Relaxed structures: Fddd BaAu2P4(001) on R-3c InF3(01-12)

3 cells of BaAu2P4(001) on 3 of InF3(01-12), with [110] along [01-1-1]; the film is strained by +4.6% and −3.7% in the plane and +0.5% along its normal. The learned potential PET-MAD placed the film on the substrate, for up to three pairs of terminations. DFT then relaxed up to 6 Å on each side of the interface, with the rest of the substrate held and the rest of the film rigid, and the same atoms of each slab alone.

The interface (30 Au, 15 Ba, 90 F, 30 In and 60 P atoms), relaxed in r2SCAN+rVV10:
225
Lattice="0 5.7461 0 -15.2481 0 0 0 0 60.48" pbc="T T F"
F -13.598 5.462 7.404
F -8.516 5.462 7.404
F -3.433 5.462 7.404
F -11.699 3.515 8.575
F -6.616 3.515 8.575
F -1.533 3.515 8.575
F -10.982 0.676 8.664
F -5.899 0.676 8.664
F -0.817 0.676 8.664
In -12.705 5.303 9.128
In -7.622 5.303 9.128
In -2.54 5.303 9.128
In -10.197 2.406 9.375
In -5.114 2.406 9.375
In -0.031 2.406 9.375
F -13.542 1.412 9.783
F -8.46 1.412 9.783
F -3.377 1.412 9.783
F -14.325 4.131 9.854
F -9.242 4.131 9.854
F -4.16 4.131 9.854
F -11.999 5.039 11.095
F -6.916 5.039 11.095
F -1.833 5.039 11.095
F -11.055 2.148 11.219
F -5.972 2.148 11.219
F -0.889 2.148 11.219
F -14.376 0.093 12.453
F -9.293 0.093 12.453
F -4.21 0.093 12.453
F -13.595 2.967 12.458
F -8.513 2.967 12.458
F -3.43 2.967 12.458
In -10.165 1.875 13.058
In -5.083 1.875 13.058
In 0 1.875 13.058
In -12.707 4.748 13.058
In -7.624 4.748 13.058
In -2.541 4.748 13.058
F -11.839 0.795 13.658
F -6.756 0.795 13.658
F -1.673 0.795 13.658
F -11.033 3.668 13.658
F -5.951 3.668 13.658
F -0.868 3.668 13.658
F -14.443 1.563 14.951
F -9.36 1.563 14.951
F -4.277 1.563 14.951
F -13.512 4.436 14.951
F -8.43 4.436 14.951
F -3.347 4.436 14.951
F -11.839 2.33 16.243
F -6.756 2.33 16.243
F -1.673 2.33 16.243
F -11.033 5.204 16.243
F -5.951 5.204 16.243
F -0.868 5.204 16.243
In -10.165 1.25 16.843
In -5.083 1.25 16.843
In 0 1.25 16.843
In -12.707 4.123 16.843
In -7.624 4.123 16.843
In -2.541 4.123 16.843
F -13.575 0.17 17.443
F -8.492 0.17 17.443
F -3.409 0.17 17.443
F -14.38 3.043 17.443
F -9.297 3.043 17.443
F -4.215 3.043 17.443
F -10.971 0.938 18.735
F -5.888 0.938 18.735
F -0.805 0.938 18.735
F -11.901 3.811 18.735
F -6.819 3.811 18.735
F -1.736 3.811 18.735
F -13.575 1.705 20.028
F -8.492 1.705 20.028
F -3.409 1.705 20.028
F -14.38 4.579 20.028
F -9.297 4.579 20.028
F -4.215 4.579 20.028
In -12.719 3.502 20.522
In -10.156 0.622 20.628
In -0.005 0.616 20.65
In -7.607 3.494 20.629
In -2.55 3.494 20.632
In -5.062 0.614 20.692
F -5.923 2.425 21.213
F -0.887 2.401 21.196
F -11.82 5.25 21.188
F -6.772 5.299 21.192
F -1.685 5.289 21.214
F -11.115 2.384 21.252
F -13.787 3.278 22.255
F -9.331 0.278 22.497
F -14.474 0.367 22.568
F -8.259 3.166 22.578
F -3.221 3.18 22.577
F -4.47 0.271 22.684
F -11.792 1.016 23.509
F -10.858 3.877 23.548
In -12.637 2.883 23.841
F -0.726 4.05 23.942
F -1.528 1.146 23.956
F -6.692 1.042 24.082
F -5.882 3.926 24.188
In -10.197 5.679 24.36
In -7.602 2.838 24.534
In -2.398 2.93 24.482
In -15.063 0.076 24.585
F -13.169 4.705 24.701
In -5.01 0.01 24.765
F -14.22 2.036 24.778
F -9.342 1.745 24.882
F -3.189 4.777 25.028
F -4.076 1.856 25.119
F -8.504 4.651 25.062
F -11.679 2.366 25.661
F -7.338 2.353 26.532
F -1.764 2.914 26.467
Au -10.919 5.15 27.042
P -15.169 0.173 27.134
P -11.646 1.622 27.151
P -5.616 5.104 27.339
Au -14.3 3.773 27.415
P -13.668 1.583 27.921
Au -5.039 2.904 27.95
P -10.444 3.115 28.091
P -4.452 0.706 28.585
Ba -7.95 1.157 28.638
Ba -2.115 3.81 28.756
Ba -12.674 4.96 29.857
P -4.729 0.395 31.025
P -5.114 3.958 31.006
P -0.174 0.284 31.107
P -10.253 2.103 31.069
P -14.908 2.417 31.109
Au -7.442 4.097 31.065
P -9.752 4.273 31.112
Au -2.448 0.472 31.218
Au -12.581 2.17 31.268
P -5.234 1.199 33.142
Au -7.541 1.326 33.051
P -9.848 1.437 33.137
P -0.151 3.114 33.142
Au -2.458 3.241 33.051
P -4.766 3.353 33.137
P -10.316 5.03 33.142
Au -12.623 5.157 33.051
P -14.931 5.268 33.137
Ba -2.45 0.369 34.866
Ba -12.615 2.284 34.866
Ba -7.532 4.2 34.866
P -9.208 1.032 36.592
P -5.852 1.611 36.599
P -4.126 2.947 36.592
P -0.769 3.526 36.599
P -14.291 4.863 36.592
P -10.935 5.442 36.599
Au -15.157 1.319 36.79
Au -10.075 3.235 36.79
Au -4.992 5.15 36.79
Au -2.451 0.363 38.422
Au -12.617 2.279 38.422
Au -7.534 4.194 38.422
P -11.748 0.074 38.62
P -8.394 0.656 38.615
P -6.666 1.99 38.62
P -3.311 2.571 38.615
P -1.583 3.905 38.62
P -13.477 4.487 38.615
Ba -15.156 1.323 40.346
Ba -10.073 3.239 40.346
Ba -4.99 5.154 40.346
P -7.771 0.244 42.067
P -12.384 0.479 42.073
P -2.689 2.159 42.067
P -7.301 2.394 42.073
P -12.854 4.075 42.067
P -2.219 4.31 42.073
Au -10.078 0.371 42.161
Au -4.996 2.286 42.161
Au -15.161 4.202 42.161
Au -15.165 1.326 44.035
Au -10.082 3.241 44.035
Au -4.999 5.157 44.035
P -12.858 1.199 44.126
P -2.224 1.437 44.121
P -7.775 3.114 44.126
P -12.39 3.353 44.121
P -2.692 5.03 44.126
P -7.307 5.268 44.121
Ba -10.074 0.369 45.85
Ba -4.991 2.284 45.85
Ba -15.156 4.2 45.85
P -1.584 1.032 47.576
P -13.476 1.611 47.583
P -11.75 2.947 47.576
P -8.393 3.526 47.583
P -6.667 4.863 47.576
P -3.311 5.442 47.583
Au -7.533 1.319 47.774
Au -2.45 3.235 47.774
Au -12.616 5.15 47.774
Au -10.06 0.38 49.386
Au -4.978 2.295 49.386
Au -15.143 4.211 49.386
P -4.19 0.081 49.609
P -0.805 0.63 49.574
P -14.355 1.997 49.609
P -10.971 2.545 49.574
P -9.273 3.912 49.609
P -5.888 4.46 49.574
Ba -7.389 1.107 51.346
Ba -2.307 3.023 51.346
Ba -12.472 4.938 51.346
P -4.289 0.09 52.312
P -14.454 2.006 52.312
P -9.372 3.921 52.312
Au -2.025 0.172 52.877
Au -12.191 2.087 52.877
Au -7.108 4.003 52.877
P -14.979 0.164 53.121
P -9.896 2.079 53.121
P -4.814 3.994 53.121

The strained slab of Fddd BaAu2P4(001) alone (30 Au, 15 Ba and 60 P atoms), relaxed in r2SCAN+rVV10:
105
Lattice="0 5.7461 0 -15.2481 0 0 0 0 40.32" pbc="T T F"
P -11.813 1.232 7.016
Au -11.15 4.74 7.214
P -0.152 0.323 7.464
P -10.298 2.602 7.518
Au -14.475 3.921 7.543
P -13.809 1.685 7.741
P -6.065 4.763 7.765
Au -5.354 2.583 8.255
P -4.742 0.342 8.717
Ba -2.331 3.676 9.231
Ba -8.103 0.991 9.306
Ba -12.747 5.165 9.91
P -5.237 3.896 11.246
P -0.307 0.195 11.303
P -4.895 0.345 11.285
P -10.494 2.096 11.306
P -15.136 2.372 11.272
Au -7.572 3.984 11.305
P -9.889 4.212 11.317
Au -2.599 0.401 11.43
Au -12.81 2.29 11.407
Au -7.691 1.257 13.264
Au -2.608 3.173 13.264
Au -12.773 5.088 13.264
P -5.383 1.13 13.355
P -9.998 1.368 13.35
P -0.301 3.046 13.355
P -4.916 3.284 13.35
P -10.466 4.961 13.355
P -15.081 5.199 13.35
Ba -2.599 0.3 15.079
Ba -12.765 2.216 15.079
Ba -7.682 4.131 15.079
P -9.358 0.963 16.805
P -6.002 1.542 16.812
P -4.276 2.879 16.805
P -0.919 3.458 16.812
P -14.441 4.794 16.805
P -11.085 5.373 16.812
Au -0.059 1.25 17.003
Au -10.224 3.166 17.003
Au -5.142 5.081 17.003
Au -2.601 0.295 18.636
Au -12.767 2.21 18.636
Au -7.684 4.125 18.636
P -11.898 0.005 18.833
P -8.544 0.587 18.828
P -6.816 1.921 18.833
P -3.461 2.503 18.828
P -1.733 3.836 18.833
P -13.627 4.418 18.828
Ba -0.057 1.255 20.56
Ba -10.223 3.17 20.56
Ba -5.14 5.085 20.56
P -7.921 0.175 22.28
P -12.534 0.41 22.287
P -2.839 2.091 22.28
P -7.451 2.326 22.287
P -13.004 4.006 22.28
P -2.369 4.241 22.287
Au -10.228 0.302 22.374
Au -5.146 2.217 22.374
Au -0.063 4.133 22.374
Au -0.067 1.257 24.248
Au -10.232 3.173 24.248
Au -5.149 5.088 24.248
P -13.008 1.13 24.339
P -2.374 1.368 24.334
P -7.925 3.046 24.339
P -12.54 3.284 24.334
P -2.842 4.961 24.339
P -7.457 5.199 24.334
Ba -10.223 0.3 26.063
Ba -5.141 2.216 26.063
Ba -0.058 4.131 26.063
P -1.734 0.963 27.789
P -13.626 1.542 27.796
P -11.9 2.879 27.789
P -8.543 3.458 27.796
P -6.817 4.794 27.789
P -3.461 5.373 27.796
Au -7.683 1.25 27.987
Au -2.6 3.166 27.987
Au -12.766 5.081 27.987
Au -10.21 0.311 29.599
Au -5.128 2.227 29.599
Au -0.045 4.142 29.599
P -4.34 0.012 29.822
P -0.955 0.561 29.787
P -14.505 1.928 29.822
P -11.121 2.476 29.787
P -9.422 3.843 29.822
P -6.038 4.392 29.787
Ba -7.539 1.039 31.559
Ba -2.456 2.954 31.559
Ba -12.622 4.869 31.559
P -4.439 0.022 32.525
P -14.604 1.937 32.525
P -9.522 3.852 32.525
Au -2.175 0.103 33.091
Au -12.341 2.019 33.091
Au -7.258 3.934 33.091
P -15.129 0.095 33.334
P -10.046 2.01 33.334
P -4.963 3.926 33.334
